Relaxed point defects in CdSnO3 (Pnma)

Each is one defect in a periodic cell, named by the atoms that it adds and removes. Nearby atoms may have rearranged, and its site needn't be the most stable one. Unless it was free, the lattice is the bulk crystal's, which may come from another functional.

One O vacancy (Cd16O47Sn16, charge +2), loosely relaxed in r2SCAN:
79
Lattice="0 0 10.9515 -5.6004 -7.9046 5.4757 5.6004 -7.9046 5.4757" pbc="T T T"
O 0.331 -1.902 3.355
O 1.735 -4.361 3.761
O -1.071 -4.388 4.416
Cd 0.254 -5.928 5.413
Sn -2.803 -7.89 5.479
Sn -2.78 -3.942 5.478
Cd -0.259 -1.95 5.532
O 2.509 -5.934 6.045
O -3.09 -5.916 6.061
O 1.023 -8.367 6.496
O 1.126 -3.427 6.529
O -4.528 -8.364 6.566
O 3.733 -8.436 7.144
O -1.71 -3.534 7.19
O -1.825 -8.231 7.26
O -0.204 -5.907 7.607
Cd -3.041 -9.915 8.14
Sn 5.393 -7.974 8.092
Sn -0.003 -11.847 8.226
Cd 2.478 -9.986 8.155
Sn -0.023 -7.894 8.202
Cd -2.447 -5.877 8.207
Cd 2.998 -5.878 8.238
Sn 0.025 -3.931 8.199
O 0.244 -9.846 8.831
O 0.321 -1.946 8.769
O 1.717 -12.264 9.265
O 1.627 -7.356 9.319
O 1.736 -4.336 9.257
O -1.309 -7.306 9.795
O -1.075 -12.278 9.924
O 4.553 -7.45 9.866
O -1.053 -4.377 9.906
O 3.079 -9.868 10.333
O -2.521 -9.82 10.351
Cd 0.252 -13.844 10.87
Sn -2.8 -11.847 10.947
Sn 2.791 -7.9 10.935
Cd 0.267 -5.935 10.879
Sn -2.782 -3.991 10.947
Cd -0.262 -2.014 10.943
Cd -0.215 -9.981 11.031
Sn -2.684 -7.925 11.144
O -3.056 -5.961 11.597
O 2.549 -5.928 11.557
O -4.543 -8.225 11.87
O 1.064 -8.36 11.974
O 1.12 -3.46 12.016
O 1.151 -11.413 12.063
O -1.663 -11.442 12.621
O 3.937 -8.39 12.581
O -1.672 -3.49 12.623
O -1.67 -8.484 12.744
O -0.275 -13.895 13.079
O -0.276 -5.949 13.075
Cd 2.567 -9.86 13.596
Sn 0.03 -11.909 13.708
Cd -3.016 -10.007 13.717
Sn 0.028 -7.925 13.713
Cd 3.054 -5.918 13.749
Sn 0.017 -3.954 13.672
Cd -2.51 -5.891 13.811
O 0.339 -9.929 14.303
O 1.721 -7.438 14.709
O 1.658 -12.591 14.813
O -3.908 -7.41 14.751
O -1.106 -12.33 15.365
O 4.501 -7.498 15.394
O -1.097 -7.43 15.374
O 3.046 -9.925 15.789
O -2.497 -9.863 15.884
Cd 0.22 -13.818 16.44
Sn -2.787 -11.859 16.446
Sn 2.747 -7.934 16.392
Cd -0.239 -9.929 16.468
O 1.125 -11.424 17.495
O -1.658 -11.357 18.092
O -0.311 -13.822 18.606
Sn 0.008 -15.796 19.158

One O vacancy (Cd16O47Sn16, charge +1, atomic moments summing to 0.7 μB), loosely relaxed in r2SCAN:
79
Lattice="0 0 10.9515 -5.6004 -7.9046 5.4757 5.6004 -7.9046 5.4757" pbc="T T T"
O 0.316 -1.944 3.356
O 1.731 -4.39 3.771
O -1.079 -4.405 4.419
Cd 0.256 -5.936 5.413
Sn -2.807 -7.897 5.473
Sn -2.784 -3.95 5.485
Cd -0.263 -1.955 5.531
O -3.093 -5.922 6.07
O 2.511 -5.935 6.058
O -4.529 -8.378 6.525
O 1.038 -8.365 6.498
O 1.122 -3.434 6.529
O 3.8 -8.399 7.171
O -1.808 -8.247 7.242
O -1.711 -3.53 7.192
O -0.222 -5.91 7.6
Cd -3.055 -9.9 8.144
Sn 5.497 -7.941 8.147
Sn 0 -11.848 8.223
Cd 2.509 -9.962 8.158
Sn -0.016 -7.896 8.2
Cd -2.487 -5.934 8.237
Sn 0.021 -3.941 8.2
Cd 3.021 -5.898 8.253
O 0.262 -9.851 8.828
O 0.314 -1.954 8.777
O 1.742 -4.344 9.249
O 1.718 -12.271 9.265
O 1.632 -7.365 9.315
O -1.262 -7.317 9.799
O -1.071 -12.287 9.922
O 4.514 -7.433 9.875
O -1.053 -4.378 9.91
O 3.079 -9.875 10.342
O -2.514 -9.846 10.343
Cd 0.256 -13.848 10.874
Sn -2.798 -11.854 10.949
Sn 2.786 -7.9 10.941
Cd 0.263 -5.939 10.881
Sn -2.783 -3.985 10.95
Cd -0.23 -9.966 11.024
Cd -0.257 -2.02 10.955
Sn -2.741 -7.917 11.063
O -3.062 -5.947 11.598
O 2.534 -5.924 11.564
O -4.563 -8.243 11.895
O 1.059 -8.36 11.975
O 1.126 -3.468 12.018
O 1.148 -11.393 12.059
O -1.667 -11.423 12.621
O 3.917 -8.388 12.6
O -1.667 -3.482 12.619
O -1.696 -8.445 12.693
O -0.283 -13.864 13.068
O -0.278 -5.947 13.076
Cd 2.558 -9.865 13.606
Sn 0.025 -11.899 13.704
Cd -3.024 -9.983 13.695
Sn 0.01 -7.924 13.701
Sn 0.017 -3.96 13.678
Cd -2.517 -5.899 13.8
Cd 3.054 -5.932 13.753
O 0.322 -9.916 14.299
O 1.71 -7.451 14.724
O -3.912 -7.409 14.746
O 1.664 -12.543 14.807
O -1.094 -12.322 15.378
O 4.494 -7.482 15.385
O -1.106 -7.43 15.365
O 3.056 -9.915 15.801
O -2.492 -9.868 15.864
Cd 0.239 -13.841 16.417
Sn -2.785 -11.86 16.444
Sn 2.769 -7.931 16.412
Cd -0.24 -9.929 16.471
O 1.132 -11.403 17.503
O -1.662 -11.349 18.096
O -0.312 -13.82 18.593
Sn 0.001 -15.799 19.16

One Sn vacancy (Cd16O48Sn15, charge -4), relaxed in r2SCAN:
79
Lattice="0 0 10.9515 -5.6004 -7.9046 5.4757 5.6004 -7.9046 5.4757" pbc="T T T"
O 0.212 -2.15 3.262
O 1.674 -4.588 3.862
O -1.161 -4.522 4.362
Cd -0.201 -1.749 5.311
Cd 0.259 -5.911 5.464
Sn -2.801 -3.952 5.474
Sn 2.8 -3.952 5.474
O -3.07 -5.906 6.032
O 2.551 -5.92 6.117
O -4.447 -8.277 6.382
O 0.95 -8.256 6.419
O 1.059 -3.452 6.495
O 3.767 -8.406 7.044
O -1.707 -8.332 7.15
O -1.7 -3.55 7.172
O -0.311 -5.929 7.639
Cd 2.645 -9.903 8.198
Cd -3.417 -9.372 8.177
Sn 0 -7.904 8.212
Cd 3.419 -6.438 8.247
Cd -2.647 -5.905 8.226
Sn 0.018 -3.939 8.223
Sn 0 0.001 8.211
O 0.311 -9.878 8.785
O 0.252 -1.972 8.903
O 1.74 -4.448 9.232
O 1.698 -12.258 9.251
O 1.707 -7.476 9.274
O -3.766 -7.402 9.379
O -1.158 -4.497 9.835
O -1.061 -12.355 9.928
O -0.95 -7.553 10.005
O 4.447 -7.531 10.041
O -2.551 -9.888 10.307
O 3.07 -9.902 10.392
Cd 0.297 -5.869 10.837
Sn -2.8 -3.951 10.95
Sn 2.8 -3.952 10.949
Cd -0.26 -9.897 10.959
Sn -2.731 -7.886 10.991
Sn 2.781 -7.903 11.015
Cd 0.201 -14.059 11.112
Cd -0.321 -1.837 11.266
O -3.059 -5.905 11.606
O 2.486 -5.92 11.605
O 1.037 -3.576 11.905
O 1.1 -8.408 12.033
O 1.16 -11.285 12.062
O -4.451 -8.414 12.06
O -1.675 -11.221 12.562
O -1.674 -3.539 12.6
O -1.704 -8.355 12.674
O 3.869 -8.381 12.715
O -0.259 -5.964 13.036
O -0.211 -13.658 13.162
Cd -3.124 -9.879 13.61
Cd 2.534 -9.943 13.607
Sn -0.051 -11.778 13.7
Sn 0 -7.904 13.687
Sn 0.05 -4.03 13.676
Cd -2.535 -5.865 13.768
Cd 3.123 -5.929 13.765
O 0.258 -9.844 14.339
O 1.703 -7.453 14.701
O -3.871 -7.426 14.662
O 1.674 -12.268 14.776
O -1.1 -7.399 15.341
O 4.45 -7.394 15.315
O -1.037 -12.232 15.471
O -2.487 -9.887 15.77
O 3.058 -9.902 15.77
Cd 0.321 -13.972 16.109
Sn -2.78 -7.904 16.359
Sn 2.73 -7.921 16.384
Cd -0.298 -9.938 16.538
O 1.158 -11.311 17.54
O -1.742 -11.358 18.143
O -0.253 -13.835 18.471
Sn -0.02 -11.869 19.152

One Sn vacancy (Cd16O48Sn15, charge -3, atomic moments summing to 0.9 μB), loosely relaxed in r2SCAN:
79
Lattice="0 0 10.9515 -5.6004 -7.9046 5.4757 5.6004 -7.9046 5.4757" pbc="T T T"
O 0.238 -2.138 3.281
O 1.672 -4.589 3.868
O -1.152 -4.499 4.364
Cd -0.198 -1.771 5.345
Cd 0.261 -5.905 5.465
Sn -2.801 -3.951 5.474
Sn 2.8 -3.951 5.474
O -3.083 -5.912 6.034
O 2.562 -5.919 6.137
O -4.445 -8.283 6.412
O 0.939 -8.255 6.42
O 1.057 -3.448 6.492
O 3.767 -8.409 7.044
O -1.727 -8.338 7.162
O -1.704 -3.554 7.174
O -0.314 -5.933 7.638
Cd 2.638 -9.91 8.193
Cd -3.413 -9.364 8.178
Sn 0 -7.904 8.212
Cd 3.413 -6.444 8.245
Cd -2.638 -5.898 8.231
Sn 0.018 -3.94 8.225
Sn 0 0.001 8.212
O 0.313 -9.875 8.786
O 0.254 -1.97 8.902
O 1.704 -12.253 9.25
O 1.736 -4.45 9.236
O 1.726 -7.47 9.263
O -3.767 -7.398 9.38
O -1.158 -4.492 9.837
O -1.057 -12.36 9.932
O -0.94 -7.553 10.005
O 4.445 -7.525 10.015
O -2.562 -9.888 10.286
O 3.083 -9.896 10.389
Cd 0.293 -5.863 10.839
Sn -2.8 -3.952 10.949
Sn 2.8 -3.952 10.949
Cd -0.262 -9.902 10.958
Sn -2.725 -7.882 10.991
Sn 2.767 -7.91 11.019
Cd 0.198 -14.037 11.078
Cd -0.334 -1.847 11.244
O -3.053 -5.904 11.61
O 2.488 -5.927 11.599
O 1.051 -3.549 11.924
O 1.099 -8.422 12.036
O 1.151 -11.308 12.059
O -4.452 -8.405 12.058
O -1.672 -11.219 12.556
O -1.663 -3.53 12.6
O -1.706 -8.36 12.674
O 3.885 -8.389 12.687
O -0.258 -5.965 13.034
O -0.237 -13.668 13.142
Cd -3.122 -9.883 13.613
Cd 2.534 -9.943 13.606
Sn -0.054 -11.774 13.702
Sn 0 -7.904 13.687
Sn 0.054 -4.034 13.673
Cd -2.535 -5.865 13.77
Cd 3.121 -5.926 13.762
O 0.258 -9.843 14.341
O -3.886 -7.418 14.69
O 1.705 -7.448 14.702
O 1.662 -12.278 14.775
O -1.1 -7.386 15.339
O 4.452 -7.403 15.317
O -1.051 -12.259 15.451
O -2.488 -9.881 15.777
O 3.052 -9.904 15.766
Cd 0.334 -13.96 16.132
Sn -2.767 -7.898 16.357
Sn 2.725 -7.926 16.385
Cd -0.294 -9.944 16.536
O 1.158 -11.316 17.538
O -1.737 -11.358 18.138
O -0.255 -13.838 18.473
Sn -0.019 -11.868 19.149

One interstitial O atom (Cd16O49Sn16, charge -2), relaxed in r2SCAN:
81
Lattice="0 0 10.9515 -5.6004 -7.9046 5.4757 5.6004 -7.9046 5.4757" pbc="T T T"
O 0.247 -1.979 3.291
O -1.489 -4.654 3.915
O 1.544 -4.425 3.914
Cd 0.167 -5.894 5.386
Sn 2.801 -7.845 5.501
Cd -0.079 -1.841 5.477
Sn -2.637 -3.971 5.569
O -0.586 -3.882 5.984
O -3.027 -5.978 6.068
O 2.48 -5.876 6.121
O -4.51 -8.4 6.498
O 1.102 -8.342 6.539
O 1.495 -3.169 6.878
O -1.679 -8.422 7.135
O 3.85 -8.307 7.194
O -0.279 -5.955 7.659
O -2.235 -3.677 7.678
Cd -3.083 -9.897 8.11
Sn -0.134 -3.882 8.059
Sn -0.018 -11.841 8.221
Cd 2.561 -9.918 8.161
Sn -0.001 -7.901 8.21
Cd -2.575 -5.877 8.296
Cd 3.025 -5.886 8.298
O 0.268 -9.866 8.831
O 0.122 -1.943 8.807
O -3.863 -7.478 9.206
O 1.705 -7.445 9.293
O 1.564 -4.452 9.328
O 1.53 -12.382 9.383
O -1.28 -12.353 9.778
O -1.07 -7.46 9.905
O 4.529 -7.472 9.881
O -1.089 -4.368 9.917
O 3.071 -9.911 10.345
O -2.543 -9.849 10.29
Cd 0.292 -5.885 10.771
Cd 0.27 -13.689 10.876
Sn -2.777 -7.88 10.921
Sn 2.823 -7.931 10.938
Sn 2.782 -3.971 10.919
Sn -2.827 -11.801 10.993
Cd -0.228 -9.909 11.019
Cd -0.259 -2.03 10.983
O -3.012 -5.9 11.536
O 2.596 -5.952 11.567
O 1.07 -11.524 11.907
O 1.16 -8.448 12.046
O -4.518 -8.178 11.958
O 1.188 -3.454 12.082
O -1.519 -11.308 12.516
O -1.605 -3.326 12.475
O 3.954 -8.393 12.579
O -1.689 -8.326 12.612
O -0.117 -5.949 12.95
O -0.277 -13.845 13.055
Sn -0.001 -15.802 13.644
Sn -0.053 -3.983 13.645
Sn 0.047 -11.862 13.656
Cd -2.951 -9.834 13.688
Cd 2.51 -9.695 13.678
Sn 0.006 -7.865 13.661
Sn 5.583 -7.886 13.701
Cd -2.716 -5.958 13.689
Cd 3.012 -5.835 13.769
O 0.256 -9.876 14.297
O -3.857 -7.565 14.702
O 1.735 -7.431 14.724
O 1.492 -12.463 14.949
O -1.212 -12.371 15.25
O -1.044 -7.518 15.39
O 4.515 -7.379 15.399
O -2.523 -9.894 15.832
O 3.002 -9.819 15.843
Cd 0.228 -13.834 16.363
Sn 2.803 -11.821 16.391
Sn -2.791 -7.913 16.431
Cd -0.236 -9.863 16.492
O 1.161 -11.336 17.554
O -1.657 -11.381 18.04
O -0.275 -13.822 18.547

One interstitial O atom (Cd16O49Sn16, charge -1, atomic moments summing to 0.9 μB), loosely relaxed in r2SCAN:
81
Lattice="0 0 10.9515 -5.6004 -7.9046 5.4757 5.6004 -7.9046 5.4757" pbc="T T T"
O 0.247 -1.981 3.307
O -1.4 -4.661 4.011
O 1.51 -4.444 3.952
Cd 0.132 -5.822 5.401
Sn -2.766 -3.964 5.448
Sn 2.794 -7.853 5.482
Cd -0.109 -1.818 5.476
O -3.044 -5.956 6.051
O 2.475 -5.895 6.11
O -0.841 -3.748 6.173
O -4.496 -8.386 6.505
O 1.132 -8.391 6.562
O 1.418 -3.255 6.809
O -1.687 -8.381 7.135
O 3.883 -8.315 7.156
O -0.248 -5.931 7.634
O -2.181 -3.714 7.744
Cd -3.081 -9.867 8.117
Cd 2.529 -9.868 8.112
Sn 0.004 -7.9 8.2
Sn -0.052 -3.904 8.178
Cd -2.56 -5.952 8.263
Cd 3.046 -5.899 8.283
O 0.25 -9.874 8.826
O 0.184 -1.945 8.823
O -3.884 -7.479 9.231
O 1.543 -12.399 9.335
O 1.696 -7.427 9.287
O 1.631 -4.457 9.326
O -1.254 -12.37 9.785
O 4.525 -7.463 9.877
O -1.094 -7.428 9.871
O -1.031 -4.361 9.977
O -2.535 -9.858 10.301
O 3.025 -9.899 10.296
Cd 0.315 -5.926 10.806
Cd 0.257 -13.749 10.864
Sn -2.774 -7.883 10.927
Sn 2.82 -7.926 10.929
Sn 2.802 -3.963 10.933
Sn -2.807 -11.821 10.985
Cd -0.242 -9.891 11.017
Cd -0.271 -2.004 11.007
O -3.031 -5.904 11.534
O 2.588 -5.949 11.572
O 1.084 -11.472 11.926
O 1.146 -8.419 12.026
O -4.484 -8.226 11.987
O 1.181 -3.444 12.075
O -1.547 -11.319 12.54
O 3.976 -8.441 12.549
O -1.65 -3.358 12.525
O -1.685 -8.334 12.616
O -0.162 -5.945 12.97
O -0.274 -13.835 13.05
Sn 0 -15.799 13.646
Cd -3.001 -9.849 13.647
Sn -0.046 -3.972 13.634
Sn 0.042 -11.859 13.664
Cd 2.508 -9.685 13.664
Sn 0.009 -7.869 13.67
Cd -2.642 -5.956 13.686
Cd 3.012 -5.832 13.773
O 0.277 -9.877 14.282
O -3.862 -7.518 14.705
O 1.755 -7.455 14.696
O 1.575 -12.44 14.871
O -1.159 -12.355 15.29
O -1.021 -7.516 15.41
O 4.507 -7.398 15.374
O -2.513 -9.891 15.811
O 3.025 -9.836 15.83
Cd 0.256 -13.825 16.352
Sn 2.81 -11.831 16.394
Sn -2.789 -7.91 16.41
Cd -0.238 -9.855 16.469
O 1.126 -11.364 17.509
O -1.691 -11.376 18.074
O -0.288 -13.829 18.533
Sn -0.027 -11.845 19.148
Sn -0.01 -15.789 19.166

One interstitial Cd atom (Cd17O48Sn16, charge +2), loosely relaxed in r2SCAN:
81
Lattice="0 0 10.9515 -5.6004 -7.9046 5.4757 5.6004 -7.9046 5.4757" pbc="T T T"
O 0.311 -1.975 3.313
O 1.721 -4.519 3.758
O -1.09 -4.464 4.344
Sn -2.816 -7.834 5.43
Cd 0.285 -5.936 5.37
Sn -2.759 -3.957 5.402
Sn 2.97 -7.81 5.475
Cd -0.221 -1.978 5.496
O -3.082 -5.892 6.048
O 2.545 -5.921 6.039
O 1.107 -3.516 6.433
O 1.154 -8.388 6.47
O -4.486 -8.335 6.503
O 3.946 -8.369 7.143
O -1.629 -3.528 7.072
O -1.766 -8.251 7.213
O -0.238 -5.929 7.55
Cd -3.106 -9.88 8.144
Cd 2.563 -9.883 8.11
Sn 0.07 -3.95 8.135
Sn -5.562 -7.893 8.19
Sn 0.04 -7.845 8.203
Cd 3.094 -5.927 8.23
Cd -2.521 -5.846 8.223
O 0.255 -9.88 8.681
O 0.37 -1.975 8.739
O 1.749 -12.308 9.207
O 1.743 -7.451 9.214
O -3.88 -7.34 9.233
O 1.724 -4.451 9.223
O 4.504 -7.391 9.816
O -1.053 -4.499 9.789
O -1.031 -12.277 9.904
O -1.033 -7.485 9.903
O -2.497 -9.882 10.288
O 3.116 -9.882 10.3
Cd 0.296 -13.811 10.848
Cd 0.297 -5.952 10.847
Sn -2.784 -11.852 10.887
Cd -0.229 -9.881 10.917
Sn -2.786 -7.909 10.884
Sn 2.841 -7.903 10.88
Sn -2.632 -4.044 10.949
Sn 2.785 -4.026 10.906
Cd -0.089 -1.978 10.939
O 2.52 -5.966 11.527
O -3.06 -5.933 11.509
O -4.5 -8.333 11.903
O 1.16 -11.344 11.984
O 1.162 -8.421 11.988
O 1.117 -3.521 11.982
O 3.969 -8.331 12.548
O -1.743 -11.461 12.588
O -1.746 -8.3 12.584
O -1.653 -3.49 12.621
O -0.249 -13.835 13.027
O -0.247 -5.929 13.025
Cd 2.635 -9.884 13.326
Sn -0.028 -11.889 13.597
Cd -2.926 -9.881 13.645
Sn -5.531 -7.908 13.611
Sn -0.031 -7.874 13.596
Cd 3.078 -6.014 13.701
Cd -2.507 -5.933 13.701
Sn 0.039 -3.966 13.666
O -0.115 -9.881 14.068
O 1.746 -12.096 14.698
O 1.737 -7.659 14.708
O -3.877 -7.408 14.7
O 4.545 -7.357 15.264
O -1.068 -12.3 15.361
O -1.074 -7.461 15.356
Cd 1.191 -9.877 15.644
O 3.323 -9.881 15.767
O -2.638 -9.883 15.886
Cd 0.282 -13.832 16.325
Cd -0.778 -9.881 17.099
O 1.154 -11.367 17.422
O -1.766 -11.512 18.168
O -0.239 -13.835 18.503
Sn 0.041 -11.918 19.156

One interstitial Sn atom (Cd16O48Sn17, charge +4), loosely relaxed in r2SCAN:
81
Lattice="0 0 10.9515 -5.6004 -7.9046 5.4757 5.6004 -7.9046 5.4757" pbc="T T T"
O 0.044 -1.982 3.66
O 1.62 -4.346 3.795
O -1.143 -4.393 4.521
Cd 0.214 -6.064 5.399
Sn 2.757 -3.932 5.456
Sn -0.698 -2.637 5.507
Sn -2.831 -7.952 5.554
O 2.47 -5.913 6.055
O -3.154 -6.024 6.234
O 1.099 -8.424 6.501
O 0.933 -3.367 6.465
O -4.425 -8.63 6.689
O 3.959 -8.449 7.013
O -1.639 -8.422 7.142
O -1.74 -3.543 7.068
O -0.264 -5.926 7.575
Cd 2.532 -9.855 8.132
Sn -0.045 -11.873 8.229
Cd -3.052 -9.892 8.192
Sn 0.044 -7.914 8.166
Cd 3.004 -5.876 8.227
Sn -0.014 -3.993 8.27
Sn 0.021 -0.069 8.322
Cd -2.531 -5.932 8.36
O 0.292 -9.914 8.803
O 0.239 -2.037 8.877
O 1.661 -12.431 9.2
O -3.823 -7.578 9.236
O 1.795 -7.575 9.167
O 1.602 -4.514 9.35
O 4.408 -7.303 9.731
O -1.207 -4.483 9.832
O -1.165 -12.335 9.865
O -0.909 -7.413 9.891
O 3.003 -10.019 10.36
O -2.544 -9.861 10.356
Cd 0.067 -13.9 10.843
Sn 2.536 -12.081 10.95
Cd -5.183 -8.113 10.852
Sn 2.79 -7.905 10.895
Cd 0.28 -5.833 10.922
Cd -0.149 -9.846 10.962
Sn -2.492 -7.877 10.983
Sn 2.741 -3.96 10.976
Cd -0.307 -2.031 11.042
O -3.042 -5.953 11.503
O 2.537 -5.981 11.586
O 0.988 -11.413 12.005
O 1.026 -3.566 12.022
O 4.332 -8.716 12.23
O 1.38 -8.501 12.191
O -1.379 -8.596 12.484
O -3.965 -8.288 12.518
O -1.723 -3.462 12.635
O -1.863 -11.524 12.683
O -0.291 -13.83 13.005
O -0.374 -5.984 13.07
Sn -0.033 -15.76 13.551
Cd 2.493 -9.953 13.603
Sn -0.082 -11.852 13.673
Cd -2.942 -9.905 13.688
Sn 0.034 -7.935 13.721
Cd -2.691 -6.127 13.716
Sn -0.066 -4.042 13.659
Cd 3.014 -5.875 13.782
O 0.234 -9.91 14.345
O 1.604 -12.359 14.765
O 1.589 -7.332 14.812
O -4.124 -7.356 15.054
O 4.291 -7.42 15.195
O -1.241 -12.294 15.291
O -1.285 -7.399 15.256
O 3.037 -9.895 15.748
O -2.581 -9.9 15.847
Sn 2.786 -11.837 16.418
Sn 2.742 -7.922 16.396
Cd 0.202 -13.362 16.452
Cd -0.316 -9.899 16.51
O 1.056 -11.448 17.473
O -1.733 -11.445 18.107
O -0.29 -13.932 18.526

One interstitial Sn atom (Cd16O48Sn17, charge +2), loosely relaxed in r2SCAN:
81
Lattice="0 0 10.9515 -5.6004 -7.9046 5.4757 5.6004 -7.9046 5.4757" pbc="T T T"
O 0.231 -1.977 3.217
O 1.783 -4.411 3.69
O -0.938 -4.396 4.463
Sn -2.736 -4.12 5.305
Cd 0.263 -6.036 5.397
Cd -0.135 -1.974 5.397
Sn 2.908 -7.766 5.625
O -3.091 -5.963 6.069
O 2.507 -5.841 6.058
O 1.073 -8.322 6.442
O -4.555 -8.33 6.478
O 1.153 -3.445 6.506
O -1.668 -3.618 7.021
O -1.688 -8.411 7.073
O 3.772 -8.059 7.429
O -0.306 -5.938 7.574
Cd -3.105 -9.881 8.081
Cd 2.612 -9.886 8.084
Sn 0.018 -3.967 8.133
Sn -5.556 -7.85 8.187
Sn 0.001 -7.899 8.167
Cd 3.079 -5.825 8.223
Cd -2.561 -5.832 8.257
O 0.391 -9.88 8.741
O 0.181 -1.976 8.681
O 1.684 -12.407 9.218
O -3.82 -7.446 9.169
O 1.681 -7.353 9.226
O 1.632 -4.431 9.257
O -1.148 -4.417 9.835
O -1.052 -12.268 9.866
O -1.05 -7.497 9.868
O 4.659 -7.467 9.938
O -2.532 -9.882 10.235
O 3.076 -9.887 10.549
Cd 0.252 -13.839 10.808
Sn 2.863 -7.742 10.786
Cd 0.255 -5.919 10.804
Cd -0.056 -1.979 10.846
Sn -2.791 -11.824 10.868
Cd -0.271 -9.883 10.916
Sn -2.79 -7.938 10.867
Sn 2.758 -3.959 10.908
Sn -2.693 -4.091 11.1
O -3.096 -6.014 11.532
O 2.512 -5.895 11.546
O 1.206 -11.337 11.981
O -4.443 -8.413 11.984
O 1.21 -8.435 11.986
O 1.052 -3.523 11.959
O -1.664 -11.374 12.519
O -1.664 -8.389 12.516
O 3.938 -8.253 12.487
Sn 2.692 -9.885 12.788
O -1.826 -3.802 12.906
O -0.2 -13.791 13.007
O -0.195 -5.974 13
Sn -0.032 -11.858 13.631
Cd -3.023 -9.881 13.555
Sn -5.583 -7.891 13.608
Sn -0.034 -7.903 13.629
Cd -2.522 -6.035 13.695
Cd 3.04 -6.028 13.735
Sn 0.045 -4.011 13.663
O -0.208 -9.88 14.341
O -3.974 -7.423 14.736
O 1.633 -12.282 14.826
O 1.626 -7.478 14.827
Cd 1.8 -9.876 15.131
O -1.212 -12.398 15.256
O -1.218 -7.362 15.252
O 4.446 -7.435 15.307
O -2.726 -9.883 15.787
Cd 0.265 -13.731 16.345
Sn -2.845 -7.9 16.382
O 3.343 -9.884 16.569
Cd -0.505 -9.882 16.65
O 1.077 -11.435 17.398
O -1.683 -11.349 18.026
O -0.305 -13.828 18.523
Sn 0.003 -11.866 19.118

One interstitial Sn atom (Cd16O48Sn17, charge +3, atomic moments summing to 0.8 μB), loosely relaxed in r2SCAN:
81
Lattice="0 0 10.9515 -5.6004 -7.9046 5.4757 5.6004 -7.9046 5.4757" pbc="T T T"
O 0.25 -1.976 3.224
O 1.766 -4.449 3.706
O -0.931 -4.383 4.479
Sn -2.726 -4.129 5.303
Cd 0.274 -6.032 5.403
Cd -0.122 -1.975 5.397
Sn 2.927 -7.771 5.621
O 2.502 -5.853 6.049
O -3.092 -5.954 6.077
O 1.087 -8.335 6.436
O -4.539 -8.329 6.487
O 1.142 -3.453 6.512
O -1.687 -8.402 7.078
O -1.71 -3.581 7.073
O 3.782 -8.099 7.419
O -0.309 -5.93 7.573
Cd -3.097 -9.883 8.078
Cd 2.592 -9.883 8.094
Sn 0.019 -3.964 8.146
Sn -5.554 -7.858 8.19
Sn 0.001 -7.897 8.166
Cd 3.065 -5.833 8.213
Cd -2.555 -5.834 8.265
O 0.381 -9.88 8.742
O 0.176 -1.976 8.689
O 1.682 -12.407 9.225
O -3.84 -7.405 9.188
O 1.681 -7.357 9.228
O 1.644 -4.428 9.258
O -1.139 -4.435 9.836
O -1.049 -12.257 9.874
O -1.049 -7.508 9.874
O 4.666 -7.479 9.953
O -2.562 -9.882 10.237
O 3.075 -9.885 10.546
Cd 0.256 -13.839 10.805
Sn 2.872 -7.731 10.781
Cd 0.257 -5.923 10.803
Sn -2.8 -11.828 10.867
Cd -0.308 -9.881 10.908
Sn -2.8 -7.935 10.867
Sn 2.764 -3.964 10.909
Cd -0.02 -1.979 10.854
Sn -2.673 -4.086 11.098
O -3.1 -6.003 11.525
O 2.51 -5.903 11.554
O 1.21 -11.31 12.004
O 1.214 -8.455 12.005
O -4.454 -8.406 11.992
O 1.066 -3.525 11.967
O -1.671 -11.374 12.517
O -1.669 -8.389 12.512
O 3.894 -8.283 12.54
Sn 2.635 -9.883 12.699
O -1.818 -3.763 12.9
O -0.215 -13.801 13.003
O -0.208 -5.965 12.999
Cd -3.038 -9.88 13.548
Sn -0.053 -11.877 13.63
Sn -5.581 -7.894 13.622
Sn -0.053 -7.886 13.629
Cd -2.535 -6.028 13.688
Cd 3.045 -6.026 13.742
Sn 0.048 -4.002 13.667
O -0.17 -9.881 14.293
O -3.959 -7.429 14.736
O 1.67 -12.198 14.781
O 1.668 -7.565 14.782
Cd 1.734 -9.88 15.164
O -1.196 -12.406 15.268
O -1.201 -7.355 15.265
O 4.457 -7.42 15.307
O -2.699 -9.882 15.781
Cd 0.275 -13.734 16.351
O 3.374 -9.882 16.445
Sn -2.838 -7.895 16.385
Cd -0.525 -9.882 16.67
O 1.092 -11.422 17.393
O -1.683 -11.359 18.03
O -0.308 -13.836 18.522
Sn 0.002 -11.867 19.118
